Relaxed structures: Fm-3m NaBr(100) on I-42d AgGaSe2(110)

8 cells of NaBr(100) on 3 of AgGaSe2(110), with [01-1] along [1-10]; the film is strained by +1.6% and −1.4% in the plane and +0.2% along its normal. The learned potential PET-MAD placed the film on the substrate, for up to three pairs of terminations. DFT then relaxed up to 6 Å on each side of the interface, with the rest of the substrate held and the rest of the film rigid, and the same atoms of each slab alone.

The interface (33 Ag, 56 Br, 33 Ga, 56 Na and 66 Se atoms), relaxed in r2SCAN+rVV10:
244
Lattice="5.17 6.6954 0 -15.5914 6.6954 0 0 0 56" pbc="T T F"
Se -10.952 6.03 6.75
Se -4.032 6.029 6.75
Se 2.889 6.029 6.75
Se 0 2.494 7.412
Se -8.671 9.19 7.412
Se -1.75 9.19 7.412
Ag -4.598 3.78 7.857
Ag 2.323 3.78 7.857
Ga -9.143 6.889 7.868
Ga -2.223 6.889 7.868
Ga 4.698 6.889 7.868
Ag -6.348 10.475 7.857
Ag -11.84 6.541 9.167
Ag -4.92 6.541 9.167
Ag 2.001 6.541 9.167
Se -7.571 5.835 9.316
Se -0.65 5.835 9.316
Se -9.321 12.53 9.316
Ga -7.823 3.424 9.425
Ga -0.903 3.424 9.425
Ga -9.574 10.119 9.425
Se -3.149 2.532 9.614
Se -11.82 9.227 9.614
Se -4.899 9.227 9.614
Se 0.273 2.64 11.41
Se -8.398 9.336 11.41
Se -1.478 9.336 11.41
Ga -4.343 3.336 11.545
Ga -13.014 10.031 11.545
Ga -6.093 10.031 11.545
Ag -0.018 0.014 11.555
Se -11.147 5.754 11.637
Se -4.227 5.754 11.637
Se 2.694 5.754 11.637
Ag -8.689 6.709 11.555
Ag -1.768 6.709 11.555
Se -3.331 2.408 13.525
Se -12.002 9.103 13.525
Se -5.082 9.103 13.525
Ag -7.796 3.348 13.655
Ag -0.875 3.348 13.655
Ga -12.131 6.695 13.655
Ga -5.211 6.695 13.655
Ga 1.71 6.695 13.655
Ag -9.546 10.043 13.655
Se -7.508 5.961 13.785
Se -0.587 5.961 13.785
Se -9.258 12.657 13.785
Se -10.968 5.961 15.64
Se -4.047 5.961 15.64
Se 2.873 5.961 15.64
Ga 0 0 15.77
Ag -4.335 3.348 15.77
Ag 2.585 3.348 15.77
Ga -8.671 6.695 15.77
Ga -1.75 6.695 15.77
Ag -6.086 10.043 15.77
Se 0.129 2.408 15.9
Se -8.542 9.103 15.9
Se -1.621 9.103 15.9
Se -7.666 5.755 17.755
Se -0.746 5.755 17.755
Se -9.417 12.451 17.755
Ga -7.796 3.348 17.885
Ga -0.875 3.348 17.885
Ag -12.131 6.695 17.885
Ag -5.211 6.695 17.885
Ag 1.71 6.695 17.885
Ga -9.546 10.043 17.885
Se -3.172 2.614 18.015
Se -11.843 9.309 18.015
Se -4.923 9.309 18.015
Se 0.288 2.614 19.87
Se -8.383 9.309 19.87
Se -1.462 9.309 19.87
Ag 0 0 20
Ga -4.335 3.348 20
Ga 2.585 3.348 20
Ag -8.671 6.695 20
Ag -1.75 6.695 20
Ga -6.086 10.043 20
Se -11.127 5.755 20.13
Se -4.206 5.755 20.13
Se 2.714 5.755 20.13
Se -3.331 2.408 21.984
Se -12.002 9.103 21.984
Se -5.082 9.103 21.984
Ag -7.796 3.348 22.114
Ag -0.875 3.348 22.114
Ga -12.131 6.695 22.114
Ga -5.211 6.695 22.114
Ga 1.71 6.695 22.114
Ag -9.546 10.043 22.114
Se -7.508 5.961 22.245
Se -0.587 5.961 22.245
Se -9.258 12.657 22.245
Se -10.915 5.871 24.039
Se 2.887 5.936 24.074
Se -4.059 5.961 24.127
Ag -4.41 3.335 24.204
Ag 2.49 3.327 24.191
Ga -8.655 6.702 24.225
Ga -1.748 6.672 24.229
Ga -10.413 13.377 24.227
Ag -6.086 9.937 24.307
Se 0.057 2.396 24.381
Se -8.583 9.101 24.367
Se -1.695 9.089 24.398
Se -7.611 5.742 26.192
Se -0.636 5.748 26.164
Ag -11.954 6.705 26.24
Se -9.327 12.456 26.154
Ga -9.629 10.072 26.335
Ga -0.893 3.354 26.399
Ag 1.941 6.546 26.417
Ga -2.752 10.041 26.369
Se -3.2 2.553 26.452
Ag -5.031 6.519 26.542
Se -11.916 9.332 26.451
Se -5.016 9.224 26.625
Ga -4.641 3.789 27.852
Ag -2.136 6.942 27.891
Ag -9.235 6.724 27.957
Ag 4.719 6.754 27.98
Ga 2.455 3.542 28.309
Se -8.558 9.278 28.327
Ga -6.38 10.3 28.326
Se 0.216 2.602 28.397
Se -1.568 9.467 28.402
Se -11.523 5.891 28.655
Se 2.513 5.813 28.813
Se -4.182 5.78 28.902
Br -12.175 9.199 30.57
Br -5.912 9.636 30.824
Na -9.123 9.546 31.207
Na 0.521 2.006 31.413
Na -8.234 3.649 31.362
Na -11.671 6.214 31.431
Br -8.697 6.588 31.417
Na -5.716 6.765 31.408
Br -9.418 12.452 31.429
Na -2.571 4.547 31.521
Br -2.299 1.65 31.56
Na 3.219 5.455 31.552
Br -2.821 7.466 31.649
Na 0.047 7.756 31.61
Br -5.443 3.94 31.748
Br 0.299 4.892 31.671
Br -11.655 6.174 34.35
Br -9.089 9.511 34.278
Na -2.246 1.596 34.439
Br 0.734 1.962 34.424
Br -8.474 3.674 34.429
Na -8.703 6.574 34.354
Br -5.831 7.044 34.425
Na -9.424 12.449 34.359
Na -5.495 4.059 34.529
Br -2.585 4.503 34.531
Na 0.312 4.907 34.487
Br 3.283 5.292 34.458
Na -2.883 7.426 34.479
Na -11.999 9.106 34.518
Na -6.159 9.915 34.474
Br 0.031 7.823 34.555
Br -2.239 1.563 37.401
Na 0.679 1.982 37.401
Na -8.409 3.656 37.401
Br -5.491 4.074 37.401
Na -2.572 4.493 37.401
Br 0.346 4.911 37.401
Na 3.264 5.33 37.401
Na -11.661 6.167 37.401
Br -8.742 6.585 37.401
Na -5.824 7.003 37.401
Br -2.906 7.422 37.401
Na 0.013 7.84 37.401
Br -11.994 9.096 37.401
Na -9.076 9.514 37.401
Br -6.157 9.933 37.401
Br -9.409 12.444 37.401
Na -2.239 1.563 40.352
Br 0.679 1.982 40.352
Br -8.409 3.656 40.352
Na -5.491 4.074 40.352
Br -2.572 4.493 40.352
Na 0.346 4.911 40.352
Br 3.264 5.33 40.352
Br -11.661 6.167 40.352
Na -8.742 6.585 40.352
Br -5.824 7.003 40.352
Na -2.906 7.422 40.352
Br 0.013 7.84 40.352
Na -11.994 9.096 40.352
Br -9.076 9.514 40.352
Na -6.157 9.933 40.352
Na -9.409 12.444 40.352
Br -2.239 1.563 43.302
Na 0.679 1.982 43.302
Na -8.409 3.656 43.302
Br -5.491 4.074 43.302
Na -2.572 4.493 43.302
Br 0.346 4.911 43.302
Na 3.264 5.33 43.302
Na -11.661 6.167 43.302
Br -8.742 6.585 43.302
Na -5.824 7.003 43.302
Br -2.906 7.422 43.302
Na 0.013 7.84 43.302
Br -11.994 9.096 43.302
Na -9.076 9.514 43.302
Br -6.157 9.933 43.302
Br -9.409 12.444 43.302
Br 0.681 1.982 46.236
Br -8.407 3.656 46.236
Br -2.571 4.493 46.236
Br 3.266 5.329 46.236
Br -11.659 6.166 46.236
Br -5.822 7.003 46.236
Br 0.014 7.84 46.236
Br -9.074 9.514 46.236
Na -2.228 1.569 46.272
Na -5.48 4.08 46.272
Na 0.357 4.917 46.272
Na -8.732 6.591 46.272
Na -2.895 7.428 46.272
Na -11.983 9.101 46.272
Na -6.147 9.938 46.272
Na -9.398 12.449 46.272
Na 0.683 1.983 49.133
Na -8.405 3.656 49.133
Na -2.569 4.494 49.133
Na 3.268 5.33 49.133
Na -11.657 6.167 49.133
Na -5.82 7.004 49.133
Na 0.016 7.841 49.133
Na -9.072 9.515 49.133
Br -2.236 1.562 49.263
Br -5.488 4.073 49.263
Br 0.349 4.91 49.263
Br -8.74 6.584 49.263
Br -2.903 7.421 49.263
Br -11.991 9.095 49.263
Br -6.155 9.931 49.263
Br -9.406 12.442 49.263

The strained slab of Fm-3m NaBr(100) alone (56 Br and 56 Na atoms), relaxed in r2SCAN+rVV10:
112
Lattice="5.17 6.6954 0 -15.5914 6.6954 0 0 0 32" pbc="T T F"
Br -2.235 1.562 7.094
Br -5.486 4.073 7.091
Br 0.352 4.903 7.094
Br -8.738 6.585 7.092
Br -2.899 7.421 7.099
Br -11.985 9.097 7.095
Br -6.151 9.932 7.093
Br -9.404 12.447 7.094
Na 0.691 1.993 7.228
Na -8.402 3.655 7.225
Na -2.567 4.494 7.223
Na 3.272 5.331 7.221
Na -11.655 6.167 7.223
Na -5.815 7.002 7.226
Na 0.02 7.838 7.224
Na -9.064 9.513 7.222
Na -2.238 1.564 10.073
Br 0.679 1.983 10.116
Br -8.406 3.659 10.116
Na -5.488 4.077 10.072
Br -2.573 4.492 10.114
Na 0.346 4.914 10.074
Br 3.265 5.329 10.116
Br -11.659 6.169 10.114
Na -8.738 6.586 10.075
Br -5.821 7.005 10.114
Na -2.901 7.425 10.076
Br 0.015 7.841 10.114
Na -11.99 9.098 10.067
Br -9.074 9.515 10.115
Na -6.155 9.934 10.072
Na -9.406 12.445 10.074
Br -2.24 1.563 13.047
Na 0.678 1.981 13.047
Na -8.41 3.655 13.047
Br -5.492 4.074 13.047
Na -2.573 4.492 13.047
Br 0.345 4.911 13.047
Na 3.263 5.329 13.047
Na -11.662 6.166 13.047
Br -8.743 6.584 13.047
Na -5.825 7.003 13.047
Br -2.907 7.421 13.047
Na 0.012 7.84 13.047
Br -11.995 9.095 13.047
Na -9.077 9.514 13.047
Br -6.158 9.932 13.047
Br -9.41 12.443 13.047
Na -2.24 1.563 15.997
Br 0.678 1.981 15.997
Br -8.41 3.655 15.997
Na -5.492 4.074 15.997
Br -2.573 4.492 15.997
Na 0.345 4.911 15.997
Br 3.263 5.329 15.997
Br -11.662 6.166 15.997
Na -8.743 6.584 15.997
Br -5.825 7.003 15.997
Na -2.907 7.421 15.997
Br 0.012 7.84 15.997
Na -11.995 9.095 15.997
Br -9.077 9.514 15.997
Na -6.158 9.932 15.997
Na -9.41 12.443 15.997
Br -2.24 1.563 18.948
Na 0.678 1.981 18.948
Na -8.41 3.655 18.948
Br -5.492 4.074 18.948
Na -2.573 4.492 18.948
Br 0.345 4.911 18.948
Na 3.263 5.329 18.948
Na -11.662 6.166 18.948
Br -8.743 6.584 18.948
Na -5.825 7.003 18.948
Br -2.907 7.421 18.948
Na 0.012 7.84 18.948
Br -11.995 9.095 18.948
Na -9.077 9.514 18.948
Br -6.158 9.932 18.948
Br -9.41 12.443 18.948
Na -2.229 1.569 21.918
Br 0.68 1.981 21.881
Br -8.408 3.655 21.881
Na -5.481 4.079 21.918
Br -2.572 4.492 21.881
Na 0.356 4.916 21.918
Br 3.265 5.329 21.881
Br -11.66 6.166 21.881
Na -8.733 6.59 21.918
Br -5.823 7.003 21.881
Na -2.896 7.427 21.918
Br 0.013 7.84 21.881
Na -11.984 9.101 21.918
Br -9.075 9.514 21.881
Na -6.148 9.938 21.918
Na -9.399 12.449 21.918
Na 0.682 1.982 24.779
Na -8.406 3.656 24.779
Na -2.57 4.493 24.779
Na 3.267 5.33 24.779
Na -11.658 6.167 24.779
Na -5.821 7.004 24.779
Na 0.015 7.841 24.779
Na -9.073 9.514 24.779
Br -2.237 1.562 24.909
Br -5.489 4.072 24.909
Br 0.347 4.909 24.909
Br -8.741 6.583 24.909
Br -2.904 7.42 24.909
Br -11.992 9.094 24.909
Br -6.156 9.931 24.909
Br -9.407 12.442 24.909
